Relaxed crystal structures

CuBe2GaSe4 (I-42m), relaxed in HSE06:
{"group": "I-42m", "cell": {"a": 5.371, "c": 10.792}, "sites": [["Cu", "2a", 0, 0, 0], ["Be", "4d", 0, 0.5, 0.25], ["Ga", "2b", 0, 0, 0.5], ["Se", "8i", 0.2494, 0.2494, 0.1366]]}

NaBeSb (P63/mmc), relaxed in HSE06:
{"group": "P6_3/mmc", "cell": {"a": 4.141, "c": 9.321}, "sites": [["Na", "2a", 0, 0, 0], ["Be", "2c", "1/3", "2/3", 0.25], ["Sb", "2d", "1/3", "2/3", 0.75]]}

CaBe2As2 (P-3m1), relaxed in HSE06:
{"group": "P-3m1", "cell": {"a": 3.868, "c": 6.796}, "sites": [["Ca", "1a", 0, 0, 0], ["Be", "2d", "1/3", "2/3", 0.3758], ["As", "2d", "1/3", "2/3", 0.7182]]}

NaBeAs (P63/mmc), relaxed in HSE06:
{"group": "P6_3/mmc", "cell": {"a": 3.809, "c": 8.941}, "sites": [["Na", "2a", 0, 0, 0], ["Be", "2c", "1/3", "2/3", 0.25], ["As", "2d", "1/3", "2/3", 0.75]]}
